Relaxed structures from a DFT study of an adlayer of Cp on Si-terminated HfSi(210) (axes b < c < a)

They can include metastable forms and reference structures, such as a clean host or a free molecule. Learned potentials proposed many of the starting structures, and made any amorphous part.

A slab (50 C, 50 H, 48 Hf and 48 Si atoms), relaxed in rev-vdW-DF2 with the first 40 atoms held:
196
Lattice="14.6273 0 0 -0.3528 14.6231 0 0 0 25" pbc="T T F"
Si 0.354 1.42 6
Si 6.852 2.216 6
Si 11.236 5.076 6
Si 3.107 5.872 6
Si 7.491 8.732 6
Si 13.99 9.527 6
Si 3.746 12.387 6
Si 10.244 13.183 6
Hf 12.425 0.544 6.156
Hf 2.293 3.295 6.156
Hf 8.68 4.2 6.156
Hf 13.176 6.951 6.156
Hf 4.935 7.856 6.156
Hf 9.431 10.607 6.156
Hf 1.19 11.512 6.156
Hf 5.686 14.262 6.156
Hf 9.094 0.878 6.669
Hf 13.59 3.629 6.669
Hf 5.349 4.534 6.669
Hf 9.845 7.285 6.669
Hf 1.604 8.19 6.669
Hf 6.1 10.94 6.669
Hf 12.486 11.846 6.669
Hf 2.355 14.596 6.669
Si 4.535 1.957 6.825
Si 11.034 2.753 6.825
Si 0.79 5.613 6.825
Si 7.289 6.409 6.825
Si 11.673 9.269 6.825
Si 3.543 10.065 6.825
Si 7.928 12.925 6.825
Si -0.201 13.721 6.825
Si 4.901 0.217 8.543
Si 9.285 3.077 8.543
Si 1.156 3.873 8.543
Si 5.54 6.732 8.543
Si 12.038 7.528 8.543
Si 1.795 10.388 8.543
Si 8.293 11.184 8.543
Si 12.677 14.044 8.543
Hf 6.751 2.194 8.716
Hf 3.002 5.858 8.739
Hf 13.891 9.505 8.717
Hf 10.141 13.169 8.746
Hf 0.322 1.319 8.775
Hf 11.218 4.969 8.776
Hf 7.469 8.624 8.767
Hf 3.726 12.282 8.783
Hf 3.39 2.577 9.148
Hf 14.273 6.245 9.123
Hf 10.525 9.887 9.144
Hf 7.946 5.276 9.151
Hf 0.455 12.593 9.167
Hf 6.791 13.55 9.157
Hf 11.673 1.634 9.315
Hf 4.183 8.94 9.296
Si 9.126 0.777 9.448
Si 13.481 3.62 9.43
Si 5.378 4.424 9.42
Si 9.728 7.301 9.444
Si 6 10.923 9.396
Si 12.52 11.732 9.425
Si 1.636 8.088 9.456
Si 2.231 14.614 9.46
Hf 4.807 0.285 11.144
Hf 11.958 7.584 11.138
Si 7.409 1.145 11.234
Hf 9.333 3.037 11.192
Hf 1.075 3.927 11.168
Si 3.72 4.707 11.189
Hf 5.57 6.666 11.196
Hf 1.86 10.352 11.191
Hf 8.207 11.248 11.173
Si 10.879 12.009 11.192
Hf 12.713 13.971 11.204
Si 10.093 5.647 11.323
Si -0.069 8.47 11.26
Si 13.808 1.952 11.379
Si 6.321 9.266 11.358
Si 2.601 12.968 11.371
Si 14.18 6.208 11.728
Si 3.364 2.43 11.83
Si 7.789 5.278 11.8
Si 10.534 9.738 11.821
Hf 4.901 11.647 11.769
Si 0.291 12.564 11.835
Si 6.657 13.526 11.805
Hf 12.359 4.316 11.862
Hf 9.324 14.086 12.039
Hf 2.192 6.774 12.084
Hf 6.015 3.298 12.185
Hf 8.575 7.927 12.213
Hf 1.413 0.614 12.293
Hf 13.144 10.555 12.276
Si 11.403 1.609 12.413
Si 3.931 8.907 12.379
H 13.723 4.98 13.514
H 7.816 11.528 13.568
H 0.79 4.25 13.671
H 3.45 4.277 13.708
H 10.533 11.558 13.718
C 8.478 12.396 13.71
C 1.417 5.134 13.827
H 11.468 6.41 13.78
C 2.823 5.125 13.922
H 4.165 11.653 13.869
C 9.878 12.396 13.899
H 5.85 0.819 14.049
H 8.256 2 13.981
H 3.938 14.123 13.989
C 7.31 2.495 14.15
H 0.698 9.166 14.091
C 7.99 13.689 14.112
C 6.035 1.877 14.161
H 9.922 3.691 14.158
C 0.961 6.427 14.246
H 12.878 8.037 14.23
H 4.979 10.036 14.178
H 2.392 10.86 14.154
C 5.035 12.229 14.241
H 13.911 1.872 14.274
H 12.339 2.871 14.314
C 12.961 4.821 14.293
C 3.255 6.402 14.304
H 6.628 6.565 14.284
C 7.488 7.224 14.335
C 7.454 8.639 14.335
C 13.101 9.101 14.294
H 6.573 9.255 14.262
C -0.233 9.687 14.261
C 10.277 13.672 14.311
H 13.743 13.81 14.308
H 6.95 13.942 14.309
C 0.193 1.299 14.371
C 11.53 2.103 14.375
C 7.135 3.864 14.446
H -0.069 6.708 14.447
C 8.85 6.829 14.434
C 4.119 9.374 14.359
C -0.058 14.509 14.389
C 1.487 1.837 14.543
C 5.075 2.873 14.47
H 9.266 5.83 14.491
C 11.944 5.802 14.547
H 4.279 6.703 14.466
C 2.098 7.208 14.522
C 9.64 8.001 14.508
C 8.775 9.12 14.458
C 14.26 11.071 14.513
H 11.288 13.977 14.534
C 9.105 14.477 14.462
C 5.756 4.108 14.623
H 7.926 4.587 14.575
C 12.172 10.137 14.569
H 9.055 10.159 14.573
H 0.444 11.78 14.605
H 1.766 13.189 14.644
C 4.614 13.553 14.618
C 1.315 14.174 14.555
C 2.394 0.761 14.656
H 4.023 2.707 14.658
H 1.74 2.882 14.663
H 10.709 8.02 14.664
C 12.885 11.358 14.684
C 10.373 2.938 14.805
H 11.119 10.009 14.769
C 2.97 10.215 14.819
H 3.444 0.845 14.887
H 9.423 0.839 14.908
H 5.304 5.045 14.928
H 2.085 8.2 14.948
H 12.453 12.315 14.956
C 5.794 11.738 15.383
H 6.256 10.764 15.509
C 11.856 1.326 15.607
C 13.37 4.309 15.572
C 4.512 8.659 15.617
H 12.706 0.658 15.723
H 5.375 8.006 15.721
H 14.17 3.596 15.758
C 11.678 5.808 15.917
C 5.113 13.867 15.87
C 10.108 2.716 16.122
C 2.771 10.049 16.154
C 5.865 12.739 16.332
H 5.34 0.183 16.409
H 10.92 6.401 16.426
C 12.57 4.896 16.545
C 11.037 1.725 16.62
H 9.354 3.228 16.721
C 3.748 9.103 16.652
H 2.005 10.54 16.754
H 6.419 12.688 17.268
H 12.614 4.686 17.613
H 11.094 1.384 17.654
H 3.863 8.811 17.695

A slab (50 C, 50 H, 48 Hf and 48 Si atoms), relaxed in rev-vdW-DF2 with the first 40 atoms held:
196
Lattice="14.6273 0 0 -0.3528 14.6231 0 0 0 25" pbc="T T F"
Si 0.354 1.42 6
Si 6.852 2.216 6
Si 11.236 5.076 6
Si 3.107 5.872 6
Si 7.491 8.732 6
Si 13.99 9.527 6
Si 3.746 12.387 6
Si 10.244 13.183 6
Hf 12.425 0.544 6.156
Hf 2.293 3.295 6.156
Hf 8.68 4.2 6.156
Hf 13.176 6.951 6.156
Hf 4.935 7.856 6.156
Hf 9.431 10.607 6.156
Hf 1.19 11.512 6.156
Hf 5.686 14.262 6.156
Hf 9.094 0.878 6.669
Hf 13.59 3.629 6.669
Hf 5.349 4.534 6.669
Hf 9.845 7.285 6.669
Hf 1.604 8.19 6.669
Hf 6.1 10.94 6.669
Hf 12.486 11.846 6.669
Hf 2.355 14.596 6.669
Si 4.535 1.957 6.825
Si 11.034 2.753 6.825
Si 0.79 5.613 6.825
Si 7.289 6.409 6.825
Si 11.673 9.269 6.825
Si 3.543 10.065 6.825
Si 7.928 12.925 6.825
Si -0.201 13.721 6.825
Si 4.901 0.217 8.543
Si 9.285 3.077 8.543
Si 1.156 3.873 8.543
Si 5.54 6.732 8.543
Si 12.038 7.528 8.543
Si 1.795 10.388 8.543
Si 8.293 11.184 8.543
Si 12.677 14.044 8.543
Hf 6.749 2.197 8.723
Hf 2.998 5.862 8.745
Hf 13.889 9.504 8.718
Hf 0.32 1.32 8.763
Hf 11.218 4.968 8.776
Hf 7.478 8.62 8.771
Hf 3.733 12.281 8.779
Hf 10.144 13.165 8.752
Hf 3.391 2.586 9.131
Hf 10.528 9.878 9.149
Hf 7.942 5.27 9.153
Hf 14.279 6.244 9.159
Hf 0.458 12.597 9.163
Hf 6.79 13.548 9.158
Hf 11.664 1.636 9.306
Hf 4.195 8.941 9.281
Si 9.116 0.771 9.449
Si 13.463 3.637 9.444
Si 5.364 4.428 9.419
Si 1.63 8.094 9.422
Si 6.008 10.924 9.406
Si 12.523 11.73 9.424
Si 9.737 7.287 9.451
Si 2.235 14.617 9.454
Hf 4.807 0.292 11.149
Hf 11.983 7.554 11.145
Hf 9.329 3.03 11.183
Hf 1.072 3.906 11.164
Si 3.678 4.728 11.228
Hf 5.589 6.653 11.181
Si -0.072 8.452 11.244
Hf 1.873 10.34 11.178
Hf 8.222 11.238 11.179
Si 10.889 11.995 11.2
Hf 12.711 13.956 11.202
Si 7.408 1.151 11.26
Si 13.791 1.943 11.318
Si 10.129 5.612 11.328
Si 6.37 9.242 11.387
Si 2.611 12.962 11.364
Si 3.313 2.436 11.783
Si 7.807 5.261 11.807
Si 14.281 6.177 11.823
Si 10.563 9.727 11.825
Hf 4.9 11.635 11.796
Si 0.304 12.561 11.824
Si 6.651 13.523 11.807
Hf 2.21 6.873 11.922
Hf 12.407 4.313 11.965
Hf 9.319 14.056 12.04
Hf 5.972 3.32 12.125
Hf 1.384 0.608 12.226
Hf 8.634 7.888 12.231
Si 11.399 1.572 12.31
Si 4.026 8.922 12.296
Hf 13.175 10.56 12.27
H 3.563 5.833 13.628
H 7.896 11.425 13.557
H 12.314 6.365 13.715
C 8.507 12.334 13.696
H 1.944 8.007 13.775
H 10.596 11.592 13.767
H 9.682 3.704 13.862
H -0.04 4.882 13.889
H 4.104 11.444 13.877
C 9.9 12.4 13.931
H 3.79 13.983 13.996
H 5.302 0.962 14.056
H 13.793 1.893 14.078
C 5.601 1.997 14.15
C 7.945 13.606 14.073
C 0.089 1.356 14.222
H 7.82 1.8 14.197
C 11.444 2.31 14.218
C 6.945 2.431 14.248
H 12.265 3.078 14.172
C 1.715 7.012 14.223
H 0.824 9.352 14.161
C 4.925 12.088 14.246
C 4.764 3.138 14.278
H 3.684 3.154 14.309
C 2.664 5.928 14.254
H 13.087 8.086 14.282
C 4.179 9.087 14.296
C 13.228 9.162 14.32
H 5.067 9.735 14.281
C -0.142 9.82 14.268
H 6.891 13.816 14.255
H 13.72 13.846 14.32
C -0.108 14.579 14.348
C 1.355 1.968 14.351
H 1.54 3.041 14.363
C 6.941 3.832 14.44
C 5.596 4.275 14.443
C 13.65 4.682 14.404
C 12.488 5.534 14.398
H 9.445 5.688 14.356
H 6.838 6.436 14.38
C 9.053 6.699 14.379
C 7.692 7.097 14.398
C 9.852 7.866 14.435
C 10.225 13.696 14.352
C 9.015 14.448 14.445
H 10.932 7.878 14.501
C 7.652 8.509 14.457
C 8.98 8.987 14.491
H 6.762 9.117 14.502
H 2.546 10.695 14.522
C 14.277 11.197 14.493
C 2.309 0.936 14.559
C 10.177 3.017 14.554
H 7.813 4.45 14.608
H 5.238 5.28 14.639
H 9.256 10.028 14.612
C 12.244 10.149 14.576
H 0.428 11.944 14.567
C 4.503 13.425 14.595
H 11.212 14.056 14.611
C 1.275 14.317 14.551
C 12.889 11.411 14.662
H 1.757 13.359 14.727
H 9.28 0.821 14.85
H 3.357 1.07 14.785
H 11.2 9.965 14.784
H 12.407 12.35 14.911
C 3.058 9.837 14.954
H 5.268 7.281 15.178
C 4.475 8.012 15.285
C 2.427 5.196 15.433
C 0.947 6.935 15.415
C 5.734 11.642 15.368
C 11.736 1.55 15.473
H 6.179 10.662 15.52
H 12.637 0.966 15.649
C 11.829 5.37 15.636
C 13.658 4.025 15.674
H 0.157 7.617 15.713
C 9.804 2.724 15.834
H 2.996 4.342 15.79
C 5.08 13.788 15.803
H 14.419 3.327 16.013
H 10.917 5.869 15.952
C 1.396 5.839 16.151
C 2.825 9.315 16.185
H 5.332 0.125 16.309
C 5.848 12.677 16.276
C 10.781 1.823 16.402
H 8.936 3.117 16.361
C 12.565 4.461 16.418
C 3.719 8.196 16.4
H 2.08 9.669 16.897
H 0.979 5.503 17.098
H 6.434 12.655 17.194
H 3.76 7.593 17.306
H 10.763 1.445 17.424
H 12.295 4.12 17.416

A slab (50 C, 50 H, 48 Hf and 48 Si atoms), relaxed in rev-vdW-DF2 with the first 40 atoms held:
196
Lattice="14.6273 0 0 -0.3528 14.6231 0 0 0 25" pbc="T T F"
Si 0.354 1.42 6
Si 6.852 2.216 6
Si 11.236 5.076 6
Si 3.107 5.872 6
Si 7.491 8.732 6
Si 13.99 9.527 6
Si 3.746 12.387 6
Si 10.244 13.183 6
Hf 12.425 0.544 6.156
Hf 2.293 3.295 6.156
Hf 8.68 4.2 6.156
Hf 13.176 6.951 6.156
Hf 4.935 7.856 6.156
Hf 9.431 10.607 6.156
Hf 1.19 11.512 6.156
Hf 5.686 14.262 6.156
Hf 9.094 0.878 6.669
Hf 13.59 3.629 6.669
Hf 5.349 4.534 6.669
Hf 9.845 7.285 6.669
Hf 1.604 8.19 6.669
Hf 6.1 10.94 6.669
Hf 12.486 11.846 6.669
Hf 2.355 14.596 6.669
Si 4.535 1.957 6.825
Si 11.034 2.753 6.825
Si 0.79 5.613 6.825
Si 7.289 6.409 6.825
Si 11.673 9.269 6.825
Si 3.543 10.065 6.825
Si 7.928 12.925 6.825
Si -0.201 13.721 6.825
Si 4.901 0.217 8.543
Si 9.285 3.077 8.543
Si 1.156 3.873 8.543
Si 5.54 6.732 8.543
Si 12.038 7.528 8.543
Si 1.795 10.388 8.543
Si 8.293 11.184 8.543
Si 12.677 14.044 8.543
Hf 6.749 2.196 8.723
Hf 2.999 5.862 8.745
Hf 13.889 9.504 8.717
Hf 0.32 1.32 8.763
Hf 11.218 4.968 8.776
Hf 7.478 8.619 8.772
Hf 3.733 12.281 8.779
Hf 10.144 13.164 8.752
Hf 3.391 2.586 9.13
Hf 10.528 9.878 9.149
Hf 7.941 5.27 9.154
Hf 14.279 6.244 9.159
Hf 0.458 12.596 9.162
Hf 6.79 13.548 9.158
Hf 11.665 1.635 9.306
Hf 4.195 8.94 9.282
Si 9.117 0.77 9.449
Si 13.464 3.637 9.444
Si 5.364 4.428 9.418
Si 1.63 8.094 9.422
Si 6.009 10.924 9.407
Si 12.523 11.73 9.424
Si 9.737 7.286 9.45
Si 2.236 14.617 9.454
Hf 4.808 0.29 11.149
Hf 11.983 7.553 11.145
Hf 9.329 3.029 11.183
Hf 1.072 3.905 11.165
Si 3.679 4.727 11.227
Hf 5.59 6.652 11.181
Si -0.071 8.45 11.243
Hf 1.873 10.34 11.178
Hf 8.223 11.237 11.179
Si 10.89 11.994 11.2
Hf 12.711 13.956 11.202
Si 7.41 1.149 11.26
Si 13.791 1.943 11.318
Si 10.129 5.611 11.326
Si 6.373 9.24 11.39
Si 2.612 12.962 11.363
Si 3.315 2.435 11.783
Si 7.807 5.26 11.808
Si 14.281 6.176 11.824
Si 10.566 9.727 11.825
Hf 4.9 11.634 11.798
Si 0.304 12.562 11.822
Si 6.653 13.521 11.807
Hf 2.211 6.872 11.922
Hf 12.408 4.313 11.964
Hf 9.32 14.054 12.043
Hf 5.974 3.317 12.125
Hf 1.385 0.608 12.225
Hf 8.639 7.886 12.233
Si 11.399 1.572 12.314
Si 4.024 8.923 12.295
Hf 13.18 10.559 12.269
H 3.557 5.822 13.623
H 7.901 11.419 13.558
H 12.327 6.359 13.721
C 8.51 12.329 13.697
H 1.95 8.005 13.775
H 10.6 11.587 13.768
H 9.684 3.696 13.869
H -0.03 4.871 13.889
H 4.102 11.434 13.875
C 9.904 12.395 13.932
H 3.788 13.976 13.993
H 5.301 0.957 14.055
H 13.794 1.89 14.078
C 5.603 1.992 14.148
C 7.949 13.6 14.076
C 0.09 1.354 14.221
H 7.821 1.792 14.195
C 11.447 2.304 14.225
C 6.947 2.424 14.246
H 12.266 3.073 14.177
C 2.659 5.921 14.25
C 1.718 7.012 14.224
H 0.843 9.365 14.155
C 4.922 12.081 14.245
C 1.357 1.966 14.349
C 4.767 3.134 14.278
H 3.686 3.151 14.31
H 9.473 5.682 14.346
H 13.111 8.085 14.279
C 4.192 9.076 14.295
C 13.248 9.161 14.318
H 5.08 9.724 14.274
C -0.126 9.827 14.263
H 6.895 13.809 14.256
H 13.721 13.844 14.319
C -0.107 14.577 14.347
H 1.54 3.039 14.361
C 6.945 3.825 14.439
C 5.6 4.27 14.443
C 13.662 4.674 14.409
C 12.497 5.523 14.399
H 6.866 6.419 14.394
C 9.079 6.691 14.375
C 7.717 7.084 14.406
C 9.873 7.862 14.428
C 10.228 13.691 14.354
C 9.018 14.442 14.448
H 10.954 7.877 14.485
C 7.671 8.496 14.468
C 8.998 8.979 14.493
H 6.779 9.1 14.524
C 14.286 11.202 14.49
C 1.277 14.315 14.549
C 2.31 0.934 14.557
C 10.179 3.011 14.562
H 7.818 4.441 14.608
H 5.242 5.275 14.638
H 9.27 10.021 14.614
C 12.258 10.143 14.577
H 2.566 10.684 14.571
H 0.433 11.953 14.562
C 4.5 13.417 14.593
H 11.215 14.052 14.612
C 12.897 11.409 14.662
H 1.76 13.358 14.725
H 3.359 1.068 14.782
H 11.217 9.954 14.787
H 9.283 0.816 14.854
H 12.411 12.345 14.912
C 3.081 9.817 14.979
H 5.29 7.257 15.133
C 4.502 7.987 15.264
C 2.421 5.191 15.43
C 0.953 6.94 15.418
C 5.732 11.635 15.366
C 11.739 1.544 15.479
H 6.177 10.655 15.518
C 11.839 5.36 15.639
H 12.64 0.961 15.655
C 13.669 4.017 15.677
H 0.171 7.629 15.72
C 9.806 2.716 15.841
H 2.987 4.333 15.785
C 5.077 13.781 15.8
H 14.431 3.32 16.017
H 10.927 5.859 15.955
C 1.398 5.841 16.152
C 2.867 9.279 16.207
H 5.33 0.119 16.305
C 5.846 12.671 16.274
C 10.784 1.816 16.409
H 8.938 3.109 16.368
C 12.575 4.452 16.421
C 3.764 8.156 16.394
H 2.135 9.626 16.936
H 0.982 5.508 17.1
H 6.432 12.65 17.191
H 3.818 7.54 17.29
H 10.766 1.438 17.431
H 12.306 4.112 17.419

A slab (48 Hf and 48 Si atoms), relaxed in rev-vdW-DF2 with the first 40 atoms held:
96
Lattice="14.6273 0 0 -0.3528 14.6231 0 0 0 25" pbc="T T F"
Si 0.354 1.42 6
Si 6.852 2.216 6
Si 11.236 5.076 6
Si 3.107 5.872 6
Si 7.491 8.732 6
Si 13.99 9.527 6
Si 3.746 12.387 6
Si 10.244 13.183 6
Hf 12.425 0.544 6.156
Hf 2.293 3.295 6.156
Hf 8.68 4.2 6.156
Hf 13.176 6.951 6.156
Hf 4.935 7.856 6.156
Hf 9.431 10.607 6.156
Hf 1.19 11.512 6.156
Hf 5.686 14.262 6.156
Hf 9.094 0.878 6.669
Hf 13.59 3.629 6.669
Hf 5.349 4.534 6.669
Hf 9.845 7.285 6.669
Hf 1.604 8.19 6.669
Hf 6.1 10.94 6.669
Hf 12.486 11.846 6.669
Hf 2.355 14.596 6.669
Si 4.535 1.957 6.825
Si 11.034 2.753 6.825
Si 0.79 5.613 6.825
Si 7.289 6.409 6.825
Si 11.673 9.269 6.825
Si 3.543 10.065 6.825
Si 7.928 12.925 6.825
Si -0.201 13.721 6.825
Si 4.901 0.217 8.543
Si 9.285 3.077 8.543
Si 1.156 3.873 8.543
Si 5.54 6.732 8.543
Si 12.038 7.528 8.543
Si 1.795 10.388 8.543
Si 8.293 11.184 8.543
Si 12.677 14.044 8.543
Hf 0.351 1.284 8.761
Hf 6.716 2.21 8.761
Hf 11.233 4.94 8.761
Hf 2.971 5.865 8.761
Hf 7.488 8.595 8.761
Hf 13.853 9.521 8.761
Hf 3.743 12.251 8.761
Hf 10.108 13.177 8.761
Hf 11.657 1.623 9.245
Hf 3.391 2.553 9.245
Hf 7.912 5.279 9.245
Hf 14.273 6.209 9.245
Hf 4.167 8.935 9.245
Hf 10.528 9.865 9.245
Hf 0.422 12.591 9.245
Hf 6.783 13.521 9.245
Si 9.055 0.796 9.354
Si 13.509 3.587 9.354
Si 5.31 4.452 9.354
Si 9.764 7.243 9.354
Si 1.564 8.108 9.354
Si 6.019 10.899 9.354
Si 12.447 11.763 9.354
Si 2.273 14.555 9.354
Hf 4.812 0.22 11.187
Hf 9.291 2.988 11.187
Hf 1.067 3.876 11.187
Hf 5.545 6.644 11.187
Hf 11.95 7.532 11.187
Hf 1.801 10.3 11.187
Hf 8.205 11.188 11.187
Hf 12.683 13.956 11.187
Si 7.382 1.078 11.365
Si 13.831 1.922 11.365
Si 3.636 4.734 11.365
Si 10.086 5.578 11.365
Si -0.108 8.39 11.365
Si 6.341 9.233 11.365
Si 10.774 12.045 11.365
Si 2.596 12.889 11.365
Hf 1.493 0.598 11.626
Hf 6.003 3.334 11.626
Hf 12.375 4.253 11.626
Hf 2.257 6.99 11.626
Hf 8.63 7.909 11.626
Hf 13.14 10.646 11.626
Hf 4.885 11.565 11.626
Hf 9.395 14.302 11.626
Si 11.508 1.643 12.057
Si 3.414 2.405 12.057
Si 7.763 5.299 12.057
Si 14.296 6.061 12.057
Si 4.018 8.955 12.057
Si 10.552 9.716 12.057
Si 0.273 12.611 12.057
Si 6.807 13.372 12.057
